Relaxed structures: Im-3m Cr(111) on P63/mmc CuS(0001)

3 cells of Cr(111) on 4 of CuS(0001), with [11-2] along [11-20]; the film is strained by +3.9% and +3.9% in the plane and −4.3% along its normal. The learned potential PET-MAD placed the film on the substrate, for up to three pairs of terminations. DFT then relaxed up to 6 Å on each side of the interface, with the rest of the substrate held and the rest of the film rigid, and the same atoms of each slab alone.

The strained slab of Im-3m Cr(111) alone (Cr42), relaxed in r2SCAN+rVV10:
42
Lattice="7.5099 0 0 -3.755 6.5038 0 0 0 24" pbc="T T F"
Cr 0.789 0.337 6.595
Cr 4.544 2.504 6.595
Cr 0.789 4.672 6.595
Cr 5.796 0.336 7.476
Cr 2.041 2.504 7.475
Cr -1.714 4.672 7.476
Cr 3.292 0.336 8.182
Cr -0.463 2.503 8.182
Cr 3.292 4.671 8.182
Cr 0.789 0.335 9.061
Cr 4.544 2.503 9.061
Cr 0.789 4.671 9.061
Cr 5.796 0.335 9.904
Cr 2.041 2.503 9.904
Cr -1.714 4.671 9.904
Cr 3.292 0.335 10.713
Cr -0.463 2.503 10.712
Cr 3.292 4.671 10.712
Cr 0.789 0.335 11.56
Cr 4.544 2.503 11.56
Cr 0.789 4.671 11.56
Cr 5.795 0.335 12.408
Cr 2.041 2.503 12.408
Cr -1.714 4.671 12.408
Cr 3.292 0.335 13.223
Cr -0.463 2.503 13.223
Cr 3.292 4.671 13.223
Cr 0.789 0.335 14.038
Cr 4.544 2.503 14.038
Cr 0.789 4.671 14.038
Cr 5.795 0.335 14.853
Cr 2.041 2.503 14.853
Cr -1.714 4.671 14.853
Cr 3.292 0.335 15.669
Cr -0.463 2.503 15.669
Cr 3.292 4.671 15.669
Cr 0.789 0.335 16.484
Cr 4.544 2.503 16.484
Cr 0.789 4.671 16.484
Cr 5.795 0.335 17.299
Cr 2.041 2.503 17.299
Cr -1.714 4.671 17.299

The interface (Cr42Cu24S24), relaxed in r2SCAN+rVV10:
90
Lattice="7.5099 0 0 -3.755 6.5038 0 0 0 40.32" pbc="T T F"
Cu -0.025 2.156 7.301
Cu 3.73 2.156 7.301
Cu -1.903 5.407 7.301
Cu 1.852 5.407 7.301
S 1.853 3.238 7.499
S 5.609 3.238 7.499
S -0.024 6.49 7.499
S 3.731 6.49 7.499
S 3.732 0.001 9.686
S 7.487 0.001 9.686
S 1.854 3.253 9.686
S 5.609 3.253 9.686
Cu 1.853 1.084 10.373
Cu 5.608 1.084 10.373
Cu -0.024 4.336 10.373
Cu 3.731 4.336 10.373
S 1.878 1.084 12.681
S 5.632 1.084 12.681
Cu 0 2.168 12.681
Cu 3.755 2.168 12.681
S 0 4.336 12.681
S 3.755 4.336 12.681
Cu -1.877 5.42 12.681
Cu 1.878 5.42 12.681
Cu 1.878 1.084 15.004
Cu 5.632 1.084 15.004
Cu 0 4.336 15.004
Cu 3.755 4.336 15.004
S 0 0 15.699
S 3.755 0 15.699
S -1.878 3.252 15.699
S 1.877 3.252 15.699
S 3.748 0.004 17.832
S 7.467 0 17.802
S 1.895 3.221 17.804
S -1.859 3.284 17.803
Cu -0.001 2.17 18.358
Cu 3.798 2.143 18.494
Cu 1.82 5.4 18.482
Cu -1.881 5.473 18.483
Cu 3.742 4.348 19.67
S -0.011 2.134 20.547
S 4.148 2.194 20.863
S 1.701 5.013 20.858
S -2.125 5.714 20.863
Cu 6.361 0.362 21.497
Cu 2.091 2.024 21.497
Cu -0.962 4.011 21.502
Cr -0.006 6.474 22.209
Cr 3.745 4.299 22.286
Cr -0.009 2.131 22.711
Cr 1.205 0.013 23.199
Cr 5.06 2.143 23.2
Cr 1.222 4.245 23.199
Cr 2.495 2.136 24.082
Cr -1.262 4.301 24.083
Cr 2.497 6.468 24.082
Cr -0.008 6.47 24.836
Cr 3.746 4.301 24.856
Cr -0.008 2.134 25.01
Cr 4.993 2.134 25.737
Cr 1.246 4.306 25.737
Cr -2.509 6.465 25.737
Cr 2.501 2.134 26.58
Cr -1.263 4.306 26.58
Cr 2.493 6.464 26.58
Cr -0.008 2.134 27.447
Cr 3.747 4.302 27.41
Cr -0.008 6.47 27.404
Cr 4.999 2.133 28.282
Cr 1.244 4.301 28.282
Cr -2.511 6.469 28.282
Cr 2.495 2.133 29.097
Cr -1.26 4.301 29.097
Cr 2.495 6.469 29.097
Cr -0.008 2.133 29.912
Cr 3.747 4.301 29.912
Cr -0.008 6.469 29.912
Cr 4.999 2.133 30.727
Cr 1.244 4.301 30.727
Cr -2.511 6.469 30.727
Cr 2.495 2.133 31.543
Cr -1.26 4.301 31.543
Cr 2.495 6.469 31.543
Cr -0.008 2.133 32.358
Cr 3.747 4.301 32.358
Cr -0.008 6.469 32.358
Cr 4.999 2.133 33.173
Cr 1.244 4.301 33.173
Cr -2.511 6.469 33.173
